Relaxed point defects in Al2ZnSiN4 (Pmn21)

Each is one defect in a periodic cell, named by the atoms that it adds and removes. Nearby atoms may have rearranged, and its site needn't be the most stable one. Unless it was free, the lattice is the bulk crystal's, which may come from another functional.

One N vacancy (Al16N31Si8Zn8, charge +3), loosely relaxed in r2SCAN:
63
Lattice="6.2357 5.2994 -5.0109 6.2357 -5.2994 -5.0109 -6.2357 5.2994 -5.0109" pbc="T T T"
N 6.24 4.262 -13.285
Al 4.691 3.541 -12.538
Al 7.795 3.546 -12.533
Si 3.118 6.257 -12.515
N 3.13 1.023 -10.769
N 9.344 1.028 -10.767
N 3.129 6.367 -10.774
N 4.837 3.538 -10.661
N 1.405 3.529 -10.566
N 7.637 3.533 -10.645
N 1.408 8.827 -10.648
N 6.225 0.796 -10.478
Al 1.536 1.684 -10.078
Zn 3.182 4.497 -10.094
Al 4.639 1.814 -10.017
Al 7.802 1.77 -10.006
Si 6.228 4.336 -10.015
Al 1.558 7.058 -10.018
Si 0.022 9.66 -10.012
N -0.021 4.293 -8.286
N 6.239 4.257 -8.275
N 6.237 -1.034 -8.238
N 1.714 1.738 -8.174
N -1.718 1.775 -8.141
N 4.509 1.775 -8.141
N 7.959 1.778 -8.137
Al 1.624 3.551 -8.131
N -1.722 7.073 -8.136
N 1.719 7.067 -8.132
N 3.128 -0.758 -7.969
N 9.346 -0.756 -7.962
N 3.136 4.541 -7.967
Al 4.637 -1.781 -7.492
Al 7.816 -1.747 -7.486
Zn -0.009 0.858 -7.535
Si 3.118 0.934 -7.521
Zn 6.247 0.94 -7.482
Al -1.553 3.547 -7.547
Al 4.684 3.544 -7.515
Al 7.804 3.552 -7.521
Si -3.084 6.22 -7.493
Zn 0.005 6.181 -7.543
Si 3.106 6.233 -7.509
N 3.107 1.072 -5.769
N -1.311 3.507 -5.652
N 4.837 -1.769 -5.637
N 4.858 3.518 -5.638
N 6.216 -4.556 -5.476
N -0.012 0.74 -5.473
N 6.23 0.777 -5.471
Al 4.695 -3.532 -5.01
Zn 3.135 -0.913 -5.011
Si 6.198 -0.894 -5.031
Al -1.542 1.737 -4.993
Al 4.684 1.762 -5.001
Zn -3.175 4.441 -5
Al 1.579 1.361 -4.858
Zn 3.385 4.58 -4.914
Si -0.337 4.585 -4.834
N -1.73 1.769 -3.122
N 1.719 1.776 -3.087
N 3.126 -0.756 -2.96
Zn -0.044 0.838 -2.491

One N vacancy (Al16N31Si8Zn8, charge -1), loosely relaxed in r2SCAN:
63
Lattice="6.2357 5.2994 -5.0109 6.2357 -5.2994 -5.0109 -6.2357 5.2994 -5.0109" pbc="T T T"
N 6.221 4.324 -13.247
Al 4.669 3.544 -12.533
Al 7.762 3.599 -12.489
Si 3.135 6.219 -12.529
N 3.094 1.001 -10.819
N 9.339 1.107 -10.772
N 3.137 6.338 -10.788
N 4.771 3.431 -10.666
N 1.38 3.522 -10.688
N 7.522 3.63 -10.602
N 1.401 8.828 -10.611
N 6.224 0.762 -10.482
Al 1.558 1.753 -10.06
Al 4.651 1.704 -10.037
Al 7.753 1.815 -10.025
Zn 3.116 4.429 -10.035
Al 1.588 7.06 -10.007
Si 0.005 9.692 -9.987
Si 6.013 4.422 -9.891
N 6.239 -1.036 -8.281
N 0.004 4.255 -8.284
N 1.816 1.829 -8.222
N 6.23 4.165 -8.156
N -1.734 7.062 -8.156
N -1.708 1.757 -8.15
N 4.544 1.751 -8.144
N 7.976 1.761 -8.145
N 1.722 7.103 -8.117
N 3.111 -0.76 -7.966
N 9.351 -0.77 -7.974
N 3.13 4.564 -7.959
Al 7.796 -1.777 -7.567
Al 4.673 -1.752 -7.54
Si 3.138 0.934 -7.538
Zn 6.261 0.861 -7.522
Al -1.543 3.514 -7.502
Al 4.653 3.521 -7.473
Al 7.814 3.514 -7.487
Al 1.581 3.568 -7.54
Zn -0.003 6.162 -7.528
Si 3.129 6.259 -7.506
Zn 0.096 1.003 -7.317
N 3.151 1.055 -5.794
N 4.83 -1.749 -5.644
N -1.362 3.473 -5.615
N 4.842 3.539 -5.595
N 1.451 3.63 -5.649
N 6.235 -4.531 -5.476
N 6.261 0.768 -5.457
Al 1.534 1.801 -5.194
Al 4.692 -3.527 -5.015
Zn 3.076 -0.85 -5.021
Si 6.237 -0.929 -5.022
Al -1.41 1.539 -5.031
Al 4.696 1.757 -5.015
Zn -3.088 4.391 -5.016
Si 0.01 4.37 -5.016
Zn 3.136 4.496 -5.008
N 1.697 1.737 -3.233
N -1.705 1.778 -3.128
N 3.128 -0.789 -2.959
Zn -0.007 0.816 -2.533
Si 3.101 0.907 -2.544

One N vacancy (Al16N31Si8Zn8, charge -3), loosely relaxed in r2SCAN:
63
Lattice="6.2357 5.2994 -5.0109 6.2357 -5.2994 -5.0109 -6.2357 5.2994 -5.0109" pbc="T T T"
N 6.244 4.225 -13.341
Al 4.718 3.583 -12.513
Al 7.781 3.556 -12.511
Si 3.155 6.234 -12.507
N 9.363 0.962 -10.753
N 3.152 1.105 -10.789
N 3.163 6.374 -10.762
N 7.712 3.351 -10.657
N 1.401 3.572 -10.665
N 4.947 3.613 -10.635
N 1.415 8.833 -10.643
N 6.241 0.747 -10.453
Al 1.552 1.777 -10.081
Al 7.818 1.668 -9.989
Al 4.726 1.818 -10.023
Si 0.002 4.384 -10.018
Zn 3.188 4.465 -10.03
Si 6.486 4.489 -10.002
Al 1.577 7.063 -10.017
N 6.22 -1.036 -8.262
N 0.001 4.262 -8.273
N -1.762 1.799 -8.206
N 1.776 1.82 -8.241
N 6.255 4.144 -8.214
N 7.965 1.735 -8.104
N 4.516 1.762 -8.144
N -1.708 7.088 -8.136
N 1.692 7.055 -8.137
N 9.372 -0.76 -7.951
N 3.094 -0.735 -7.967
N 3.113 4.541 -7.97
Al 7.802 -1.761 -7.549
Al 4.642 -1.724 -7.502
Zn 6.225 0.868 -7.512
Si 3.087 0.957 -7.513
Al -1.563 3.535 -7.521
Al 1.554 3.518 -7.51
Al 4.673 3.534 -7.527
Al 7.823 3.528 -7.508
Zn -0.009 6.164 -7.503
Si 3.087 6.23 -7.486
Zn 0.041 0.875 -7.288
N 3.09 1.082 -5.78
N 4.844 -1.75 -5.628
N 1.368 3.509 -5.638
N 4.835 3.53 -5.646
N -1.468 3.629 -5.644
N 6.245 -4.535 -5.52
N 6.233 0.78 -5.451
Al 4.69 -3.557 -5.05
Al 1.183 1.485 -5.082
Zn 3.055 -0.817 -5.026
Al -1.414 1.804 -4.995
Al 4.645 1.77 -5.016
Si -0.018 4.339 -5.009
Zn 3.086 4.359 -5.009
Si 6.239 4.381 -5.034
Zn -3.134 4.499 -5.006
N -1.827 1.839 -3.059
N 1.746 1.79 -3.124
N 3.127 -0.745 -2.954
Zn -0.035 0.852 -2.74
Si 3.117 0.957 -2.513

One N vacancy (Al16N31Si8Zn8, charge -2, atomic moments summing to 0.4 μB), loosely relaxed in r2SCAN:
63
Lattice="6.2357 5.2994 -5.0109 6.2357 -5.2994 -5.0109 -6.2357 5.2994 -5.0109" pbc="T T T"
N 6.25 4.279 -13.292
Al 7.794 3.547 -12.524
Al 4.715 3.591 -12.501
Si 3.136 6.235 -12.526
N 9.37 0.987 -10.787
N 3.143 1.104 -10.783
N 3.148 6.368 -10.779
N 7.705 3.398 -10.661
N 1.405 3.562 -10.663
N 4.946 3.615 -10.618
N 1.407 8.834 -10.624
N 6.246 0.759 -10.467
Al 1.552 1.777 -10.056
Al 7.82 1.691 -10.011
Al 4.721 1.814 -10.023
Zn 3.174 4.457 -10.032
Al 1.569 7.057 -10.023
Si 0.001 9.683 -10.014
Si 6.464 4.453 -9.944
N 6.228 -1.035 -8.274
N 0 4.261 -8.281
N -1.783 1.814 -8.217
N 1.747 1.79 -8.203
N 6.248 4.157 -8.185
N 7.952 1.743 -8.12
N 4.508 1.759 -8.141
N -1.715 7.096 -8.129
N 1.717 7.057 -8.146
N 3.109 -0.754 -7.969
N 9.369 -0.759 -7.959
N 3.113 4.523 -7.972
Al 4.663 -1.754 -7.536
Al 7.803 -1.758 -7.549
Si 3.093 0.938 -7.515
Zn 6.222 0.863 -7.517
Al 1.549 3.517 -7.508
Al 4.666 3.523 -7.506
Al 7.821 3.525 -7.489
Al -1.569 3.551 -7.532
Zn -0.003 6.164 -7.516
Si 3.115 6.216 -7.521
Zn -0.027 0.95 -7.31
N 3.074 1.062 -5.776
N 4.85 -1.762 -5.654
N -1.456 3.634 -5.65
N 1.373 3.502 -5.631
N 4.836 3.528 -5.622
N 6.243 -4.534 -5.498
N 6.224 0.777 -5.456
Al 4.685 -3.551 -5.051
Al 1.265 1.515 -5.064
Al -1.441 1.808 -5.092
Si 6.238 -0.92 -5.017
Zn 3.09 -0.842 -5.023
Al 4.638 1.763 -5.009
Si -0.009 4.357 -5.015
Zn 3.089 4.38 -5.014
Zn -3.132 4.496 -5.008
N -1.756 1.781 -3.139
N 1.723 1.78 -3.13
N 3.117 -0.742 -2.952
Zn -0.007 0.832 -2.606
Si 3.112 0.958 -2.507

One N vacancy (Al16N31Si8Zn8, charge +2, atomic moments summing to 0.4 μB), relaxed in r2SCAN:
63
Lattice="6.2357 5.2994 -5.0109 6.2357 -5.2994 -5.0109 -6.2357 5.2994 -5.0109" pbc="T T T"
N 6.234 4.267 -13.284
Al 4.68 3.548 -12.536
Al 7.794 3.554 -12.536
N 3.12 1.039 -10.774
N 9.344 1.035 -10.772
N 3.12 6.355 -10.778
N 4.841 3.539 -10.654
N 1.394 3.535 -10.614
N 7.633 3.54 -10.649
N 1.398 8.833 -10.648
N 6.24 0.784 -10.485
Al 1.539 1.728 -10.06
Zn 3.145 4.466 -10.075
Al 4.659 1.784 -10.024
Al 7.798 1.776 -10.016
Si 6.234 4.359 -10.015
Al 1.552 7.061 -10.026
Si 0.01 9.673 -10.014
N -0.02 4.287 -8.282
N 6.235 4.267 -8.273
N 6.237 -1.032 -8.249
N 1.711 1.758 -8.152
N -1.726 1.779 -8.143
N 4.508 1.779 -8.143
N 7.954 1.783 -8.14
N -1.725 7.077 -8.139
N 1.719 7.075 -8.139
N 9.344 -0.754 -7.974
N 3.119 -0.749 -7.972
N 3.128 4.547 -7.964
Al 1.594 3.559 -7.87
Al 4.647 -1.759 -7.51
Al 7.807 -1.744 -7.502
Zn -0.02 0.86 -7.532
Si 3.12 0.937 -7.519
Zn 6.24 0.911 -7.505
Si 9.347 0.951 -7.511
Al 4.684 3.548 -7.52
Al -1.568 3.551 -7.541
Al 7.799 3.558 -7.522
Si -3.102 6.229 -7.503
Zn 0 6.188 -7.54
Si 3.108 6.243 -7.51
N 3.105 1.074 -5.769
N 4.831 -1.762 -5.639
N -1.35 3.517 -5.65
N 4.844 3.53 -5.638
N 6.223 -4.54 -5.47
N -0.011 0.762 -5.472
N 6.229 0.775 -5.472
Al 4.686 -3.532 -5.014
Zn 3.118 -0.876 -5.014
Si 6.213 -0.906 -5.029
Al -1.556 1.746 -5.005
Al 4.684 1.764 -5.008
Zn -3.151 4.45 -5.011
Zn 3.258 4.521 -4.965
Al 1.556 1.567 -4.933
Si -0.151 4.479 -4.923
N -1.731 1.777 -3.127
N 1.716 1.781 -3.108
N 3.12 -0.751 -2.96
Zn -0.029 0.854 -2.5

One N vacancy (Al16N31Si8Zn8, charge +1), loosely relaxed in r2SCAN:
63
Lattice="6.2357 5.2994 -5.0109 6.2357 -5.2994 -5.0109 -6.2357 5.2994 -5.0109" pbc="T T T"
N 6.237 4.27 -13.271
Al 4.666 3.549 -12.545
Al 7.809 3.55 -12.545
N 3.119 1.049 -10.777
N 9.356 1.05 -10.779
N 3.111 6.333 -10.78
N 4.834 3.542 -10.656
N 7.641 3.543 -10.655
N 1.396 3.523 -10.645
N 1.396 8.831 -10.646
N 6.238 0.764 -10.48
Al 1.553 1.753 -10.021
Al 4.683 1.751 -10.028
Al 7.792 1.751 -10.028
Si 6.237 4.332 -10.019
Si 0.002 4.369 -10.019
Zn 3.106 4.435 -10.022
Al 1.544 7.054 -10.027
Si 0.002 9.673 -10.017
N 6.238 -1.037 -8.27
N 0.002 4.26 -8.274
N 6.238 4.282 -8.281
N -1.706 1.761 -8.117
N 1.71 1.76 -8.116
N 4.51 1.781 -8.145
N 7.965 1.782 -8.145
N -1.725 7.075 -8.146
N 1.729 7.075 -8.144
N 3.126 -0.76 -7.975
N 9.349 -0.76 -7.975
N 3.115 4.539 -7.968
Al 4.679 -1.747 -7.519
Al 7.798 -1.747 -7.518
Zn 0.002 0.858 -7.517
Si 3.126 0.926 -7.516
Zn 6.238 0.868 -7.529
Si 9.349 0.926 -7.516
Al -1.557 3.552 -7.527
Al 1.56 3.552 -7.526
Al 4.667 3.553 -7.523
Al 7.809 3.553 -7.521
Si -3.109 6.226 -7.512
Zn 0.002 6.163 -7.531
Si 3.115 6.226 -7.513
N 3.129 1.034 -5.768
N 4.844 -1.776 -5.634
N -1.387 3.532 -5.639
N 1.391 3.532 -5.638
N 4.845 3.531 -5.637
N 6.238 -4.537 -5.458
N 6.238 0.758 -5.472
Al 4.687 -3.546 -5.011
Zn 3.135 -0.865 -5.011
Al -1.628 1.799 -5.005
Al 1.631 1.799 -5.005
Al 4.697 1.755 -5.017
Zn -3.125 4.448 -5.02
Si 0.002 4.378 -4.999
Zn 3.13 4.449 -5.02
N -1.711 1.764 -3.139
N 1.716 1.764 -3.139
N 3.125 -0.759 -2.957
Zn 0.002 0.872 -2.491

One N vacancy (Al16N31Si8Zn8, atomic moments summing to 0.5 μB), loosely relaxed in r2SCAN:
63
Lattice="6.2357 5.2994 -5.0109 6.2357 -5.2994 -5.0109 -6.2357 5.2994 -5.0109" pbc="T T T"
N 6.229 4.308 -13.249
Al 4.667 3.546 -12.537
Al 7.785 3.572 -12.516
Si 3.127 6.222 -12.528
N 3.1 1.023 -10.799
N 9.353 1.08 -10.78
N 3.134 6.336 -10.782
N 1.387 3.522 -10.667
N 4.793 3.475 -10.658
N 7.578 3.582 -10.628
N 1.397 8.828 -10.623
N 6.231 0.768 -10.482
Al 4.661 1.722 -10.032
Al 1.552 1.752 -10.037
Al 7.776 1.78 -10.027
Zn 3.109 4.43 -10.031
Al 1.571 7.056 -10.016
Si 0.004 9.684 -9.995
Si 6.126 4.353 -9.949
N 6.239 -1.037 -8.277
N 0.003 4.259 -8.28
N 1.757 1.792 -8.165
N 6.233 4.21 -8.208
N -1.707 1.762 -8.134
N 4.523 1.763 -8.142
N 7.972 1.768 -8.143
N -1.729 7.067 -8.15
N 1.728 7.088 -8.13
N 3.118 -0.763 -7.97
N 9.351 -0.765 -7.974
N 3.126 4.55 -7.968
Al 4.676 -1.755 -7.534
Al 7.796 -1.763 -7.544
Si 3.128 0.927 -7.526
Zn 6.248 0.863 -7.525
Al -1.553 3.538 -7.518
Al 4.659 3.532 -7.491
Al 7.812 3.53 -7.498
Al 1.572 3.563 -7.535
Zn 0 6.164 -7.53
Si 3.127 6.241 -7.515
Zn 0.043 0.935 -7.384
N 3.131 1.045 -5.78
N 4.836 -1.763 -5.642
N -1.373 3.511 -5.63
N 4.844 3.534 -5.61
N 1.427 3.597 -5.647
N 6.236 -4.535 -5.469
N 6.25 0.763 -5.465
Al 1.568 1.808 -5.104
Al 4.692 -3.537 -5.011
Zn 3.101 -0.859 -5.018
Si 6.236 -0.93 -5.016
Al -1.494 1.684 -5.041
Al 4.692 1.754 -5.015
Zn -3.107 4.417 -5.018
Si 0.009 4.381 -5.009
Zn 3.135 4.474 -5.013
N 1.704 1.751 -3.192
N -1.7 1.764 -3.148
N 3.122 -0.774 -2.96
Zn 0.001 0.838 -2.513
Si 3.11 0.918 -2.525
